Relaxed crystal structures

Na4WSe4S (P4/nmm), relaxed in r2SCAN:
{"group": "P4/nmm", "origin": 2, "cell": {"a": 9.599, "c": 5.908}, "sites": [["Na", "8j", 0.0522, 0.0522, 0.2275], ["W", "2c", 0.25, 0.25, 0.6961], ["Se", "8i", 0.25, 0.5005, 0.8015], ["S", "2c", 0.25, 0.25, 0.3211]]}

Na4WSe4S (P21), relaxed in r2SCAN:
{"group": "P2_1", "cell": {"a": 6.038, "b": 8.792, "c": 11.252, "beta": 105.44}, "sites": [["Na", "2a", 0.1842, 0.79, 0.3173], ["Na", "2a", 0.1991, 0.199, 0.3913], ["Na", "2a", 0.0408, 0.3231, 0.0335], ["Na", "2a", 0.5954, 0.0614, 0.1735], ["W", "2a", 0.538, 0.4757, 0.2734], ["S", "2a", 0.1753, 0.4831, 0.2684], ["Se", "2a", 0.5636, 0.4067, 0.0792], ["Se", "2a", 0.6892, 0.7185, 0.3285], ["Se", "2a", 0.7141, 0.285, 0.4122], ["Se", "2a", 0.0866, 0.0385, 0.1657]]}

Na4WSe4S (P-1), relaxed in r2SCAN:
{"group": "P-1", "cell": {"a": 6.059, "b": 9.025, "c": 11.514, "alpha": 106.26, "beta": 107.66, "gamma": 88.73}, "sites": [["Na", "2i", 0.1976, 0.786, 0.3351], ["Na", "2i", 0.195, 0.2952, 0.4094], ["Na", "2i", 0.0365, 0.1926, 0.0343], ["Na", "2i", 0.6076, 0.0176, 0.2043], ["W", "2i", 0.5292, 0.4549, 0.2528], ["S", "2i", 0.1606, 0.4688, 0.2313], ["Se", "2i", 0.559, 0.2991, 0.0616], ["Se", "2i", 0.7035, 0.3409, 0.4149], ["Se", "2i", 0.6877, 0.7093, 0.3103], ["Se", "2i", 0.1097, 1.0114, 0.2131]]}

Na2WSe3S (Pnma), no spin, relaxed in r2SCAN:
{"group": "Pnma", "cell": {"a": 14.168, "b": 8.876, "c": 6.476}, "sites": [["Na", "4a", 0, 0, 0], ["Na", "4c", 0.2634, 0.25, 0.9719], ["W", "4c", 0.0904, 0.25, 0.3974], ["S", "4c", 0.0872, 0.25, 0.734], ["Se", "4c", 0.4366, 0.25, 0.2309], ["Se", "8d", 0.1694, 0.0381, 0.2756]]}

Na4WSe4S (P21), relaxed in r2SCAN:
{"group": "P2_1", "cell": {"a": 9.22, "b": 6.656, "c": 37.649, "beta": 93.49}, "sites": [["Na", "2a", 0.0224, 0.5404, 0.0906], ["Na", "2a", 0.5229, 0.5408, 0.0907], ["Na", "2a", 0.7939, 0.089, 0.1764], ["Na", "2a", 0.2515, 1, 0.0056], ["Na", "2a", 0.0909, -0.0064, 0.2726], ["Na", "2a", 0.5434, -0.0066, 0.2722], ["Na", "2a", 0.8352, 0.4727, 0.3364], ["Na", "2a", 0.2963, 0.5669, 0.1875], ["Na", "2a", 0.1143, 0.4764, 0.4063], ["Na", "2a", 0.5885, 0.4779, 0.4055], ["Na", "2a", 0.1047, -0.0381, 0.3999], ["Na", "2a", 0.595, -0.0381, 0.3994], ["Na", "2a", 0.3666, 0.4694, 0.4699], ["Na", "2a", 0.8676, 0.4649, 0.4673], ["Na", "2a", 0.3664, -0.0386, 0.4691], ["Na", "2a", 0.8675, -0.0481, 0.4661], ["W", "2a", 0.2807, 0.1456, 0.1234], ["W", "2a", 0.7644, 0.9338, 0.0578], ["W", "2a", 0.3264, 0.3929, 0.3068], ["W", "2a", 0.8089, 0.6563, 0.2374], ["S", "2a", 0.28, 0.8176, 0.121], ["S", "2a", 0.765, 0.262, 0.0603], ["S", "2a", 0.3255, 0.7161, 0.3053], ["S", "2a", 0.811, 0.3313, 0.244], ["Se", "2a", 0.7789, 0.799, 0.1151], ["Se", "2a", 0.2668, 0.2827, 0.0662], ["Se", "2a", 0.0838, 0.2611, 0.1535], ["Se", "2a", 0.4924, 0.2608, 0.1536], ["Se", "2a", 0.5528, 0.8176, 0.0276], ["Se", "2a", 0.9609, 0.8177, 0.0276], ["Se", "2a", 0.8221, 0.8156, 0.2931], ["Se", "2a", 0.3108, 0.2735, 0.2483], ["Se", "2a", 0.1253, 0.2667, 0.3353], ["Se", "2a", 0.5429, 0.268, 0.3347], ["Se", "2a", 0.5969, 0.7594, 0.2059], ["Se", "2a", 0.0057, 0.7603, 0.2061], ["Se", "2a", 0.3516, 0.7241, 0.4078], ["Se", "2a", 0.8507, 0.7035, 0.4009], ["Se", "2a", 0.1151, 0.2109, 0.4671], ["Se", "2a", 0.6181, 0.211, 0.4651]]}

Na4WSe4S (P3), relaxed in r2SCAN:
{"group": "P3", "cell": {"a": 8.449, "c": 30.06}, "sites": [["W", "1a", 0, 0, 0.5], ["W", "3d", 0.4288, 0.1433, 0.4989], ["W", "3d", 0.5733, 0.8588, 0.4998], ["S", "1b", "1/3", "2/3", 0.4492], ["S", "3d", 0.7632, 0.8114, 0.4484], ["Se", "3d", 0.9075, 0.5258, 0.4413], ["Se", "1b", "1/3", "2/3", 0.5568], ["Se", "3d", 0.7611, 0.807, 0.5572], ["S", "3d", 0.9015, 0.5214, 0.5503], ["Se", "1a", 0, 0, 0.0405], ["Se", "1a", 0, 0, 0.962], ["Se", "1b", "1/3", "2/3", 0.0014], ["Na", "3d", 0.0661, 0.6903, 0.06], ["Na", "3d", 0.3097, 0.9338, 0.9429], ["Na", "1b", "1/3", "2/3", 0.1469], ["Na", "1b", "1/3", "2/3", 0.856], ["Na", "1c", "2/3", "1/3", 0.1425], ["Na", "1c", "2/3", "1/3", 0.8603], ["Se", "3d", 0.3281, 1.0081, 0.1142], ["Se", "3d", 0.3775, -0.0012, 0.1939], ["Se", "3d", -0.0083, 0.6727, 0.8885], ["Se", "3d", 1.0014, 0.6226, 0.8088], ["Na", "3d", 0.2908, 0.2885, 0.2134], ["Na", "3d", 0.7112, 0.7096, 0.7894], ["Na", "3d", 0.3374, -0.0017, 0.2891], ["Na", "3d", -0.0054, 0.6562, 0.7137], ["Se", "3d", 0.3283, 0.3284, 0.315], ["Se", "3d", 0.6709, 0.6713, 0.6875], ["Na", "1a", 0, 0, 0.3515], ["Na", "1b", "1/3", "2/3", 0.3478], ["Na", "1c", "2/3", "1/3", 0.3443], ["Na", "1a", 0, 0, 0.6561], ["Na", "1b", "1/3", "2/3", 0.6598], ["Na", "1c", "2/3", "1/3", 0.6505]]}

Na4WSe4S (P-1), relaxed in r2SCAN:
{"group": "P-1", "cell": {"a": 8.012, "b": 7.898, "c": 9.992, "alpha": 89.24, "beta": 117.44, "gamma": 91.72}, "sites": [["Na", "2i", 0.2184, 0.9905, 0.014], ["Na", "2i", 0.2239, 0.5044, 0.0356], ["Na", "2i", 0.1074, 0.2896, 0.6612], ["Na", "2i", 0.621, 0.225, 0.5969], ["W", "2i", 0.681, 0.2601, 0.2571], ["S", "2i", 0.5107, 0.2417, 0.0121], ["Se", "2i", 0.9869, 0.319, 0.3067], ["Se", "2i", 0.667, 1.0036, 0.3723], ["Se", "2i", 0.5728, 0.4793, 0.3483], ["Se", "2i", 0.9515, 0.2456, 0.8634]]}

Na4WSe4S (P-1), relaxed in r2SCAN:
{"group": "P-1", "cell": {"a": 8.147, "b": 7.889, "c": 9.923, "alpha": 88.26, "beta": 117.12, "gamma": 92.89}, "sites": [["Na", "2i", 0.1768, 0.9698, -0.0322], ["Na", "2i", 0.2256, 0.4931, 0.0463], ["Na", "2i", 0.085, 0.2945, 0.6461], ["Na", "2i", 0.6123, 0.2159, 0.6054], ["W", "2i", 0.6901, 0.264, 0.2676], ["Se", "2i", 0.5032, 0.2365, 0.009], ["S", "2i", 0.968, 0.33, 0.3024], ["Se", "2i", 0.6996, 1.007, 0.3954], ["Se", "2i", 0.5858, 0.4798, 0.3609], ["Se", "2i", 0.9458, 0.2496, 0.862]]}

Na4WSe4S (P-1), relaxed in r2SCAN:
{"group": "P-1", "cell": {"a": 7.79, "b": 7.824, "c": 10.047, "alpha": 110.35, "beta": 90.14, "gamma": 93.66}, "sites": [["Na", "2i", 0.0062, 0.3056, 0.0461], ["Na", "2i", 0.505, 0.2729, 1.0012], ["Na", "2i", 0.4978, 0.6535, 0.3549], ["Na", "2i", 0.9433, 0.7343, 0.3773], ["W", "2i", 0.3081, 0.1565, 0.2851], ["S", "2i", 0.2512, 0.0055, 0.0592], ["Se", "2i", 0.5941, 0.2556, 0.3137], ["Se", "2i", 0.2614, 0.974, 0.4261], ["Se", "2i", 0.1442, 0.4094, 0.3605], ["Se", "2i", 0.7477, 0.5821, 0.1271]]}

Na4WSe4S (P21/c), relaxed in r2SCAN:
{"group": "P2_1/c", "cell": {"a": 6.224, "b": 8.207, "c": 22.432, "beta": 108.22}, "sites": [["Na", "4e", 0.2017, 0.4104, 0.9384], ["Na", "4e", 0.1757, 0.8604, 0.9393], ["Na", "4e", 0.013, 0.8854, 0.7503], ["Na", "4e", 0.5992, 0.6415, 0.8445], ["W", "4e", 0.5605, 0.1223, 0.8876], ["S", "4e", 0.195, 0.1346, 0.864], ["Se", "4e", 0.6304, 1.0984, 0.7934], ["Se", "4e", 0.7163, 0.3616, 0.9428], ["Se", "4e", 0.6959, 0.8921, 0.9497], ["Se", "4e", 0.0789, 0.6353, 0.8406]]}

Na4WSe4S (P21/c), relaxed in r2SCAN:
{"group": "P2_1/c", "cell": {"a": 6.102, "b": 21.343, "c": 8.444, "beta": 92.69}, "sites": [["Na", "4e", 0.2308, 0.0689, 0.4089], ["Na", "4e", 0.2823, 0.0624, 0.8549], ["Na", "4e", 0.3045, 0.2522, 0.8799], ["Na", "4e", 0.7725, 0.1573, 0.62], ["W", "4e", 0.6695, 0.1152, 0.1685], ["S", "4e", 0.3211, 0.1352, 0.1322], ["Se", "4e", 0.8313, 0.2092, 0.2381], ["Se", "4e", 0.7344, 0.0446, 0.3803], ["Se", "4e", 0.7896, 0.0719, 0.9341], ["Se", "4e", 0.2748, 0.1621, 0.6356]]}

Na4WSe4S (P212121), relaxed in r2SCAN:
{"group": "P2_12_12_1", "cell": {"a": 6.112, "b": 21.32, "c": 8.388}, "sites": [["Na", "4a", 0.1821, 0.1805, 0.4093], ["Na", "4a", 0.2629, 0.1888, 0.8568], ["Na", "4a", 0.2116, 0.9978, 0.8824], ["Na", "4a", 0.737, 0.0924, 0.6213], ["W", "4a", 0.6396, 0.1351, 0.1683], ["S", "4a", 0.2955, 0.1134, 0.133], ["Se", "4a", 0.8049, 0.0418, 0.2374], ["Se", "4a", 0.6893, 0.2059, 0.3812], ["Se", "4a", 0.7691, 0.1791, 0.9314], ["Se", "4a", 0.2315, 0.0882, 0.6382]]}

Na4WSe4S (P212121), relaxed in r2SCAN:
{"group": "P2_12_12_1", "cell": {"a": 6.14, "b": 21.03, "c": 8.434}, "sites": [["Na", "4a", 0.1869, 0.1871, 0.4236], ["Na", "4a", 0.2703, 0.1935, 0.8563], ["Na", "4a", 0.2161, 0.9984, 0.8882], ["Na", "4a", 0.7398, 0.094, 0.6191], ["W", "4a", 0.6436, 0.1354, 0.1791], ["Se", "4a", 0.2785, 0.1148, 0.1405], ["Se", "4a", 0.7942, 0.0392, 0.2511], ["S", "4a", 0.6964, 0.204, 0.3767], ["Se", "4a", 0.774, 0.177, 0.9405], ["Se", "4a", 0.2359, 0.0906, 0.6428]]}

Na4WSe4S (P-1), no spin, relaxed in r2SCAN:
{"group": "P-1", "cell": {"a": 8.068, "b": 7.819, "c": 9.836, "alpha": 88.52, "beta": 116.67, "gamma": 92.18}, "sites": [["Na", "2i", 0.1765, 0.9735, -0.0237], ["Na", "2i", 0.2156, 0.4909, 0.0471], ["Na", "2i", 0.095, 0.2908, 0.6648], ["Na", "2i", 0.632, 0.2145, 0.6182], ["W", "2i", 0.6863, 0.2617, 0.2647], ["Se", "2i", 0.5011, 0.2376, 0.0051], ["Se", "2i", 0.985, 0.3242, 0.3025], ["Se", "2i", 0.6881, 1.0024, 0.3898], ["Se", "2i", 0.5817, 0.4807, 0.3592], ["S", "2i", 0.9509, 0.2483, 0.8692]]}

Na4WSe4S (P212121), no spin, relaxed in r2SCAN:
{"group": "P2_12_12_1", "cell": {"a": 6.124, "b": 21.224, "c": 8.366}, "sites": [["Na", "4a", 0.187, 0.1761, 0.4272], ["Na", "4a", 0.2739, 0.1853, 0.8407], ["Na", "4a", 0.2185, 0.9986, 0.8857], ["Na", "4a", 0.7459, 0.0904, 0.6226], ["W", "4a", 0.645, 0.1347, 0.1728], ["Se", "4a", 0.2811, 0.1127, 0.1321], ["Se", "4a", 0.7992, 0.0402, 0.2471], ["Se", "4a", 0.6944, 0.2058, 0.3866], ["Se", "4a", 0.777, 0.1769, 0.9347], ["S", "4a", 0.2342, 0.0851, 0.6401]]}

Na4WSe4S (Pna21), relaxed in r2SCAN:
{"group": "Pna2_1", "cell": {"a": 8.415, "b": 21.345, "c": 6.103}, "sites": [["Na", "4a", 0.4123, 0.0688, 0.1821], ["Na", "4a", 0.8567, 0.0611, 0.2581], ["Na", "4a", 0.8802, 0.2526, 0.2626], ["Na", "4a", 0.6195, 0.1577, 0.733], ["W", "4a", 0.1681, 0.1148, 0.6316], ["S", "4a", 0.1339, 0.1347, 0.2855], ["Se", "4a", 0.2354, 0.209, 0.7911], ["Se", "4a", 0.3799, 0.0443, 0.6882], ["Se", "4a", 0.9314, 0.0717, 0.7626], ["Se", "4a", 0.638, 0.1616, 0.2367]]}

Na4WSe4S (P-1), relaxed in r2SCAN:
{"group": "P-1", "cell": {"a": 7.839, "b": 8.504, "c": 16.846, "alpha": 78.14, "beta": 82.94, "gamma": 88.72}, "sites": [["Na", "2i", 0.0281, 0.1601, 0.0458], ["Na", "2i", 0.0979, 0.5661, 0.0898], ["Na", "2i", 0.1678, 0.3688, 0.5767], ["Na", "2i", 0.192, 0.8791, 0.2137], ["Na", "2i", 0.3342, 0.5623, 0.7831], ["Na", "2i", 0.3552, 0.086, 0.405], ["Na", "2i", 0.4008, 0.1349, 0.91], ["Na", "2i", 0.4661, 0.6939, 0.9561], ["W", "2i", 0.2538, -0.0005, 0.7226], ["W", "2i", 0.2878, 0.5162, 0.3538], ["Se", "2i", 0.0325, 0.8148, 0.7721], ["Se", "2i", 0.0648, 0.3353, 0.409], ["Se", "2i", 0.1771, 0.2385, 0.7635], ["Se", "2i", 0.2193, 0.7595, 0.3925], ["Se", "2i", 0.2504, 0.4278, 0.9533], ["Se", "2i", 0.2486, 0.8907, 0.0446], ["Se", "2i", 0.4606, 0.5921, 0.5978], ["Se", "2i", 0.4968, 0.1037, 0.2219], ["S", "2i", 0.2955, 0.0382, 0.5891], ["S", "2i", 0.3163, 0.5479, 0.2207]]}

Na4WSe4S (P21/c), relaxed in r2SCAN+rVV10:
{"group": "P2_1/c", "cell": {"a": 7.208, "b": 16.86, "c": 10.325, "beta": 118.03}, "sites": [["Na", "4e", 0.0292, 0.0591, 0.1543], ["Na", "4e", 0.2604, 0.6643, 0.7413], ["Na", "4e", 0.3391, 0.5204, 0.1199], ["Na", "4e", 0.3941, 0.0993, 0.9696], ["W", "4e", 0.0745, 0.1729, 0.4773], ["Se", "4e", 0.0293, 0.0961, 0.6502], ["Se", "4e", 0.2283, 0.6633, 0.2486], ["Se", "4e", 0.3289, 0.5305, 0.618], ["Se", "4e", 0.3619, 0.126, 0.4552], ["S", "4e", 0.1296, 0.2046, 0.0469]]}

Na4WSe4S (Pnma), relaxed in r2SCAN+rVV10:
{"group": "Pnma", "cell": {"a": 11.237, "b": 7.934, "c": 11.32}, "sites": [["Na", "8d", 0.058, 0.0063, 0.1862], ["Na", "8d", 0.1905, 0.5105, 0.9416], ["W", "4c", 0.4106, 0.25, 0.0907], ["Se", "4c", 0.3779, 0.25, 0.8887], ["Se", "4c", 0.4959, 0.25, 0.5085], ["Se", "8d", 0.1723, 0.5071, 0.6728], ["S", "4c", 0.1018, 0.25, 0.3749]]}
